Relaxed surfaces of Ca3Cd2As4 (C2/m)

Miller indices refer to the conventional cell with roughly a = 15.7 Å, b = 4.4 Å, c = 7.0 Å, beta = 113.1°. A slab's termination, or an adsorbate's site, needn't be the most stable one. Unless it was free, the lattice is the bulk crystal's, which may come from another functional.

A (11-2) slab (16 As, 12 Ca and 8 Cd atoms), relaxed in r2SCAN+rVV10:
36
Lattice="8.0862 0 0 -3.1896 9.9243 0 0 0 24.5391" pbc="T T F"
As 5.651 1.614 7.502
Cd 1.817 9.003 7.728
As 1.455 2.937 8.028
Ca 0.136 0.246 8.161
Ca 4.163 4.184 8.43
Ca 0.628 5.799 8.447
As 3.55 7.112 8.568
As -0.596 8.49 8.672
Cd 3.203 1.184 8.882
Cd 6.134 1.996 10.116
As -1.431 4.651 10.193
As 2.581 6.077 10.63
Ca 5.632 7.505 10.783
Ca 1.17 3.169 10.918
Ca 1.556 8.911 11.022
As 7.937 0.408 11.321
As 3.785 1.791 11.561
Cd 4.369 4.392 11.77
Cd -0.895 5.219 12.769
As -0.311 7.819 12.978
As 3.624 9.202 13.219
Ca 1.919 0.699 13.517
Ca 2.305 6.441 13.621
Ca 5.928 2.105 13.756
As 0.894 3.533 13.909
As 4.906 4.96 14.347
Cd 5.427 7.614 14.423
Cd 0.272 8.426 15.657
As 4.07 1.12 15.867
As -0.075 2.499 15.971
Ca 2.846 3.811 16.092
Ca -0.689 5.426 16.109
Ca 3.339 9.364 16.378
As 2.02 6.673 16.511
Cd 1.658 0.607 16.811
As -2.176 7.996 17.037

A (11-1) slab (12 As, 9 Ca and 6 Cd atoms), relaxed in r2SCAN+rVV10:
27
Lattice="8.0862 0 0 3.7383 7.2318 0 0 0 25.488" pbc="T T F"
Ca 7.563 3.479 7.917
As 2.38 4.395 8.195
Cd 8.748 6.407 8.25
As 5.654 1.609 8.876
As 6.311 5.731 9.01
Ca 3.756 7.098 9.125
As 9.512 2.807 9.884
Cd 3.206 0.853 10.075
Ca 4.427 3.921 10.53
Ca 8.506 5.254 11.337
Cd 6.142 1.162 11.531
As 3.598 6.428 12.003
Ca 1.158 1.991 12.744
As 6.619 3.508 12.737
As 3.784 0.475 12.751
As 10.543 4.787 13.485
Cd 4.261 2.821 13.957
Ca 5.635 5.96 14.151
Ca 5.976 0.062 14.958
Cd 7.197 3.13 15.413
As 0.89 1.176 15.604
Ca 2.299 4.117 16.363
As 7.83 5.484 16.478
As 4.748 2.374 16.612
Cd 5.393 4.808 17.238
As 3.674 6.82 17.293
Ca 2.84 0.504 17.571

A (20-1) slab (24 As, 18 Ca and 12 Cd atoms), relaxed in r2SCAN+rVV10:
54
Lattice="8.4382 0 0 -2.2198 8.3665 0 0 0 33.2294" pbc="T T F"
Ca 0.066 0.004 7.95
As 2.719 0.715 8.575
As 1.814 4.958 8.576
As 6.799 1.826 9.379
Ca 4.27 3.376 9.367
As 5.696 5.974 9.427
Cd 0.973 2.649 9.574
Cd -0.081 6.526 9.578
Ca 3.053 7.526 9.584
Cd 3.122 0.868 11.313
Cd 2.119 4.996 11.323
As 5.772 1.517 11.642
As 4.724 5.759 11.722
Ca 7.312 4.181 11.835
Ca 0.003 0.003 11.862
As 1.455 2.638 12.402
As 0.401 6.811 12.36
Ca 4.146 3.339 13.576
Ca 3.042 7.526 13.592
As 6.858 4.058 14.748
As 5.752 8.244 14.764
Ca 1.026 2.516 15.324
Ca -0.083 6.691 15.283
As 3.615 0.959 15.464
As 2.514 5.147 15.47
Cd 6.208 1.652 15.758
Cd 5.108 5.829 15.764
Cd 0.073 0.015 17.472
Cd -1.047 4.204 17.466
As 2.666 0.708 17.765
As 1.548 4.886 17.759
Ca 4.144 3.342 17.947
Ca 3.035 7.517 17.905
As 6.747 1.789 18.465
As 5.642 5.975 18.481
Ca 1.019 2.507 19.638
Ca -0.085 6.694 19.653
As 2.606 7.395 20.827
As 3.66 3.222 20.87
Ca 6.278 1.663 21.367
Ca 5.188 5.852 21.394
As -0.662 4.274 21.507
As 0.509 0.15 21.588
Cd 3.159 0.799 21.916
Cd 1.942 5.037 21.907
Ca 1.008 2.507 23.645
Cd 4.142 3.507 23.651
Cd 3.089 7.384 23.656
As 6.804 4.059 23.802
Ca -0.209 6.657 23.862
As 5.7 8.207 23.85
As 3.562 0.952 24.655
As 2.248 5.075 24.653
Ca 6.215 1.662 25.28

A (311) slab (16 As, 12 Ca and 8 Cd atoms), relaxed in r2SCAN+rVV10:
36
Lattice="8.1409 0 0 0.8886 10.1025 0 0 0 23.6245" pbc="T T F"
As 8.322 2.274 7.314
As 1.702 7.665 7.567
Cd 6.131 0.973 7.845
Ca 1.773 4.68 7.942
Ca 2.082 0.208 7.966
Ca 6.98 7.527 8.01
Cd 6.475 3.947 8.061
As 4.09 2.786 8.155
As 4.005 6.997 8.188
As 7.355 5.474 10.135
As 7.077 9.573 10.066
Cd 4.654 8.394 10.364
Cd 4.276 1.492 10.479
Ca 7.764 2.084 10.527
Ca 4.391 4.948 10.46
Ca 1.292 7.746 10.547
As 1.913 0.293 10.937
As 1.389 4.504 10.916
As 5.165 2.807 12.708
As 4.641 7.018 12.688
Ca 6.932 5.227 13.097
Cd 2.278 5.819 13.145
Ca 6.152 9.667 13.077
Ca 2.163 2.362 13.165
Cd 2.789 9.02 13.26
As 7.341 1.837 13.489
As 8.507 7.84 13.558
As 2.55 0.314 15.437
As 2.464 4.525 15.469
Cd 8.221 3.364 15.564
Ca 8.604 9.886 15.614
Ca 4.782 2.631 15.683
Ca 4.473 7.103 15.658
Cd 8.565 6.338 15.78
As 5.741 9.749 16.058
As 6.373 5.037 16.31

A (401) slab (16 As, 12 Ca and 8 Cd atoms), relaxed in r2SCAN+rVV10:
36
Lattice="4.328 0 0 2.164 18.2847 0 0 0 25.0862" pbc="T T F"
Cd 2.164 10.541 7.597
As 2.164 16.91 7.75
As 2.164 7.899 8.219
Ca 2.164 4.929 8.329
Ca 2.164 0.54 8.476
As 4.328 11.795 8.493
Ca 4.328 14.882 8.707
As 4.328 2.923 9.019
Cd 4.328 9.057 9.288
As 4.328 5.064 10.344
Cd 2.164 17.095 10.33
Ca 2.164 11.37 10.804
As 2.164 14.287 11.011
Ca 2.164 7.118 11.191
Ca 2.164 2.808 11.431
As 4.328 18.183 11.509
Cd 4.328 15.478 12.039
As 4.328 9.114 12.08
Cd 4.328 5.025 13.047
As 4.328 11.389 13.006
As 4.328 2.32 13.577
Ca 2.164 17.694 13.655
Ca 2.164 13.385 13.895
As 2.164 6.215 14.075
Ca 2.164 9.132 14.282
As 4.328 15.439 14.742
Cd 2.164 3.408 14.756
Cd 4.328 11.446 15.798
As 4.328 17.58 16.067
Ca 4.328 5.621 16.379
Ca 4.328 1.678 16.61
As 4.328 8.708 16.593
Ca 2.164 15.574 16.758
As 2.164 12.604 16.867
As 2.164 3.593 17.336
Cd 2.164 9.962 17.489

A (51-1) slab (20 As, 15 Ca and 10 Cd atoms), relaxed in r2SCAN+rVV10 with the first 15 atoms held:
45
Lattice="8.1409 0 0 -0.174 10.4229 0 0 0 27.2771" pbc="T T F"
Cd 4.279 5.245 11.477
Cd 5.988 2.521 12.192
As 2.839 10.017 12.56
Ca 2.604 2.587 12.747
As 1.884 5.577 12.653
Ca 0 0 13.097
Ca 5.363 7.835 13.447
As 6.083 4.846 13.541
As 5.128 0.406 13.633
Cd 1.978 7.902 14.002
Cd 3.688 5.178 14.717
As 0.712 2.252 15.085
As 7.724 8.235 15.178
Ca 0.303 5.245 15.272
Ca 5.84 2.657 15.622
As 7.998 0.259 7.3
As 7.542 4.746 7.679
Ca 7.824 7.734 8.013
Ca 4.663 5.159 8.169
As 1.861 9.848 8.294
Ca 1.652 2.508 8.492
As 1.605 5.484 8.564
Cd 6.703 2.407 8.837
As 5.052 7.436 9.932
Cd 7.917 10.342 9.945
As 4.271 2.885 9.973
Ca 4.345 10.388 10.034
Ca 2.112 7.7 10.554
Ca 7.732 5.095 10.811
As 0.252 2.222 11.145
As 7.187 8.088 11.074
Ca 3.316 0.024 15.991
As 3.704 7.49 16.13
As 2.854 3.029 16.188
Cd 8.097 0.109 16.51
Cd 1.352 7.933 17.424
Ca 6.21 7.684 17.531
As 6.444 4.749 17.7
As 5.708 0.342 17.878
Ca 3.361 5.237 18.078
Ca 0.604 2.817 18.165
As 0.382 5.754 18.637
As 1.683 10.388 18.711
Cd 3.88 2.184 19.023
Cd 7.419 10.344 19.509

A (100) slab (16 As, 12 Ca and 8 Cd atoms), relaxed in r2SCAN+rVV10 with the first 16 atoms held:
36
Lattice="6.8952 0 0 0 8.6559 0 0 0 29.3795" pbc="T T F"
As 1.67 0 12.544
As 1.67 4.328 12.544
Ca 3.869 2.164 12.654
Ca 3.869 6.492 12.654
As 6.069 0 12.763
As 6.069 4.328 12.763
Ca 0.049 2.164 14.69
Ca 0.049 6.492 14.69
Cd 2.686 0 15.046
Cd 2.686 4.328 15.046
As 4.157 2.164 15.67
As 4.157 6.492 15.67
As 0.556 0 16.817
As 0.556 4.328 16.817
Cd 2.027 2.164 17.441
Cd 2.027 6.492 17.441
Ca 2.848 0 7.968
Cd 5.691 2.335 7.978
Cd 5.691 6.321 7.978
As 6.892 0 8.175
As 0.386 4.328 8.465
As 3.551 2.155 9.657
As 3.551 6.501 9.657
Cd 5.043 4.328 10.197
Cd 5.069 0 10.285
Ca 0.75 2.204 10.659
Ca 0.75 6.452 10.659
Ca 4.67 0 17.751
Ca 4.664 4.328 17.893
Ca 0.828 0 19.682
As 5.536 2.133 19.836
Ca 0.827 4.328 19.827
As 5.536 6.523 19.836
As 2.992 2.197 19.986
As 2.992 6.459 19.986
Ca 4.313 0 21.29

A (310) slab (32 As, 24 Ca and 16 Cd atoms), relaxed in r2SCAN+rVV10:
72
Lattice="10.4243 0 0 -5.1188 12.8051 0 0 0 27.8622" pbc="T T F"
Ca 2.06 4.134 7.828
Cd -2.687 8.366 7.777
Cd 7.142 0.179 7.859
As 5.473 9.163 8.531
As 7.833 2.488 8.615
As -1.972 12.371 8.757
As -0.369 8.076 8.88
Ca 2.573 8.26 8.921
As 1.83 1.623 9.232
As 4.397 5.092 9.158
As 0.018 5.633 9.203
Ca 4.789 2.198 9.335
Ca 5.252 12.082 9.314
Ca 7.437 5.256 9.49
As 2.301 11.096 9.518
Cd 5.151 7.361 10.503
Ca -2.666 9.793 10.597
Cd -0.111 11.888 10.599
Ca -0.282 3.066 10.724
Cd 7.601 0.889 10.793
Cd 2.279 5.409 10.795
As 2.827 7.913 11.855
Ca -0.231 7.317 11.951
Ca 2.325 0.87 12.096
As 5.318 1.532 12.093
As 5.492 11.126 12.126
As 7.224 6.986 12.198
As 7.87 4.559 12.345
As 9.678 0.608 12.499
Ca 2.451 10.787 12.529
Ca 4.915 4.433 12.692
As -0.532 10.174 12.661
As 1.965 3.7 12.833
Ca 5.025 8.513 13.782
Cd -0.355 4.368 13.932
Cd 2.387 6.22 13.93
Cd -2.87 10.838 13.856
Cd -0.217 12.556 14.006
Ca 7.431 2.075 14.081
As 0.067 6.888 15.029
As 2.564 0.414 15.202
Ca 7.541 6.155 15.17
Ca 4.887 12.606 15.333
As 2.778 9.98 15.363
As 4.586 6.029 15.517
As 5.232 3.602 15.664
As 1.845 12.267 15.736
As -3.286 9.056 15.769
Ca -0.293 9.718 15.766
Ca 2.263 3.271 15.912
As -0.795 2.675 16.007
Cd -0.247 5.179 17.067
Ca 2.314 7.522 17.138
Cd 4.855 9.699 17.07
Ca 4.698 0.795 17.265
Cd -2.976 11.505 17.263
Cd 7.305 3.227 17.359
As 5.037 12.297 18.345
Ca 5.019 5.332 18.372
Ca -2.757 8.39 18.527
Ca 2.085 11.311 18.548
As 0.202 8.965 18.63
As 2.014 4.955 18.659
As 8.059 5.496 18.704
Ca -0.541 2.328 18.941
As 2.401 2.512 18.982
As -1.115 11.022 19.105
As 4.624 8.1 19.247
As 6.983 1.425 19.331
Ca -0.028 6.454 20.034
Cd 5.314 10.409 20.003
Cd 4.719 2.222 20.085

A (31-1) slab (16 As, 12 Ca and 8 Cd atoms), relaxed in r2SCAN+rVV10:
36
Lattice="8.1409 0 0 2.1268 8.1658 0 0 0 27.2942" pbc="T T F"
As 8.338 2.795 7.435
As 5.359 7.943 8.082
Ca 7.586 5.476 8.435
Ca 0.177 0.101 8.633
Cd 6.24 2.528 8.811
Cd 4.363 5.742 9.057
Ca 2.501 2.554 9.26
As 5.224 0.162 9.537
As 1.92 5.448 9.958
As 5.984 4.442 10.737
As 0.723 1.534 11.351
Ca 5.397 7.422 11.633
Ca 5.815 1.723 12.043
Cd 3.628 4.469 11.969
Cd 1.99 7.241 12.018
Ca 8.446 4.293 12.473
As 2.796 2.019 12.712
As 7.787 7.132 13.332
As 3.719 6.272 13.963
As 6.584 3.219 14.582
Ca 0.933 0.946 14.821
Cd 5.752 0.77 15.326
Ca 3.564 3.515 15.251
Cd 9.516 6.163 15.276
Ca 6.109 5.982 15.661
As 8.657 3.705 15.943
As 3.395 0.797 16.557
As 9.586 7.956 17.336
As 4.155 5.076 17.757
Ca 6.878 2.685 18.034
Cd 7.143 7.662 18.237
Cd 3.139 2.711 18.483
Ca 9.202 5.138 18.661
Ca 3.92 7.929 18.86
As 6.147 5.462 19.212
As 1.041 2.443 19.86

A (71-1) slab (24 As, 18 Ca and 12 Cd atoms), relaxed in r2SCAN+rVV10:
54
Lattice="8.1409 0 0 -2.4749 13.3217 0 0 0 27.884" pbc="T T F"
As 0.831 6.179 7.545
Cd 0.451 8.645 8.298
Ca 1.578 3.578 8.545
As 1.691 0.576 8.627
Ca 6.893 1.081 9.164
As 3.818 1.626 9.402
As 6.292 9.365 9.381
Cd 2.312 6.576 9.612
Ca 1.5 11.976 10.025
Cd -1.717 11.891 10.197
Ca -0.948 6.554 10.27
As 7.416 3.606 10.527
As 2.276 9.047 10.471
Ca 4.444 3.953 11.109
As 4.046 12.541 11.381
As 1.445 4.567 11.475
Cd -0.149 9.436 11.532
Ca 1.863 1.511 11.773
Ca 4.714 9.577 11.983
Cd 6.583 1.744 12.355
As 5.057 6.588 12.41
As 0.026 11.949 12.534
Ca 2.103 7.228 12.953
As -0.989 7.616 13.379
As 4.187 2.279 13.478
Cd 5.801 12.529 13.545
Ca -0.454 4.69 13.824
Ca 2.407 12.69 14.06
Cd 4.292 4.851 14.339
As 0.24 1.779 14.406
As 2.942 9.765 14.505
Ca -0.151 10.152 14.931
As 1.927 5.431 15.35
Cd 5.986 2.315 15.529
As 5.037 10.793 15.474
Ca 5.38 7.803 15.901
Ca 2.565 2.548 16.111
Cd 2.101 7.944 16.352
As 0.508 12.813 16.409
As 6.048 4.839 16.503
Ca -0.016 0.105 16.775
As 5.153 0.453 17.357
As -0.323 8.333 17.413
Ca 2.901 10.826 17.614
Cd 3.67 5.489 17.687
Ca 0.453 5.405 17.859
Cd -0.359 10.804 18.272
As 0.61 2.432 18.482
As 3.801 8.015 18.503
Ca 5.676 2.977 18.72
Ca 2.85 0.48 19.339
As 2.737 3.483 19.257
Cd 1.502 8.735 19.586
As 1.121 11.201 20.339

A (51-2) slab (40 As, 30 Ca and 20 Cd atoms), relaxed in r2SCAN+rVV10:
90
Lattice="11.0666 0 0 1.4365 16.8152 0 0 0 26.5339" pbc="T T F"
As 8.19 8.066 7.601
Ca 12.128 16.812 7.714
As 9.254 16.552 7.822
As 4.8 12.805 8.089
As 4.098 4.311 8.172
Cd 9.814 9.931 8.353
Cd 8.631 2.153 8.618
As 11.195 2.751 8.572
As 11.952 11.306 8.674
Ca 9.667 5.74 8.801
Ca 6.22 10.163 8.872
Ca 5.382 1.774 8.989
Ca 10.242 13.804 9.029
Cd 6.347 4.855 9.125
Cd 7.026 13.249 9.115
As 7.856 15.771 9.719
Ca 4.018 6.931 9.755
As 7.165 7.33 9.752
Ca 4.754 15.316 9.797
As 0.972 6.751 10.009
As 1.715 15.116 9.995
Ca 2.334 4.013 10.432
Cd 1.61 9.32 10.447
Ca 3.107 12.33 10.36
Cd 0.884 0.911 10.586
As 8.254 11.43 10.627
As 7.43 2.998 10.806
As 3.484 1.247 11.135
Cd 10.097 3.314 11.148
As 4.244 9.646 11.09
Cd 10.872 11.669 11.166
Ca 8.661 0.175 11.268
Ca 9.406 8.597 11.297
As 10.624 5.847 11.854
As 11.305 14.309 11.861
Ca 7.484 5.67 12.182
Ca 8.189 14.007 12.195
As 4.346 5.328 12.31
As 5.051 13.72 12.303
As 10.78 1.464 12.999
Cd 4.988 7.852 13.033
As 11.514 9.857 13.01
Ca 6.297 11.048 13.005
Cd 5.738 16.233 12.999
Ca 5.507 2.669 13.13
Ca 2.507 15.538 13.404
Cd 2.276 1.974 13.535
Ca 1.717 7.159 13.529
As 7.567 8.35 13.524
Cd 3.026 10.355 13.501
As 8.301 16.743 13.534
As 2.963 4.487 14.231
As 3.668 12.879 14.224
Ca 10.892 4.2 14.339
Ca 11.597 12.537 14.352
As 7.776 3.898 14.673
As 8.457 12.36 14.68
Ca 9.675 9.61 15.237
Ca 8.983 1.217 15.266
As 3.094 0.144 15.399
Cd 8.209 6.538 15.368
As 3.77 8.561 15.444
Cd 8.984 14.893 15.386
As 11.651 15.209 15.728
Cd 5.694 0.481 15.948
As 10.827 6.777 15.907
Cd 6.405 8.887 16.087
Ca 5.681 14.194 16.102
Ca 4.907 5.877 16.174
As 6.3 3.091 16.539
As 7.042 11.456 16.525
Ca 3.26 2.891 16.737
As 11.225 2.436 16.815
As 11.916 10.877 16.782
Ca 3.996 11.276 16.779
Cd 0.989 4.958 17.419
Cd 1.667 13.352 17.409
Ca 8.839 4.403 17.505
Ca 2.632 16.433 17.545
Ca 1.795 8.044 17.662
Ca 9.414 12.467 17.733
As 7.129 6.901 17.86
Cd 10.45 16.054 17.916
As 7.886 15.456 17.962
Cd 9.267 8.276 18.18
As 3.214 5.402 18.445
As 3.917 13.896 18.362
As 9.827 1.655 18.712
Ca 6.953 1.395 18.82
As 10.89 10.141 18.933

A (001) slab (8 As, 6 Ca and 4 Cd atoms), relaxed in r2SCAN+rVV10 with the first 7 atoms held:
18
Lattice="4.328 0 0 2.164 7.7913 0 0 0 27.0946" pbc="T T F"
Cd 2.164 0.014 11.633
Ca 4.328 2.678 11.795
Cd 2.164 5.342 11.956
As 4.328 0.01 13.231
As 2.164 3.431 13.864
Ca 4.328 6.038 14.525
Ca 4.328 1.995 15.418
As 2.164 1.222 7.575
Ca 4.328 3.109 8.227
Ca 2.164 7.446 9.066
As 2.164 2 9.922
As 4.328 5.417 10.2
As 2.164 4.542 16.054
As 2.164 0.154 16.921
Ca 4.328 5.238 17.956
Cd 2.164 2.784 18.249
Cd 4.328 0.693 18.436
As 4.328 2.958 19.766
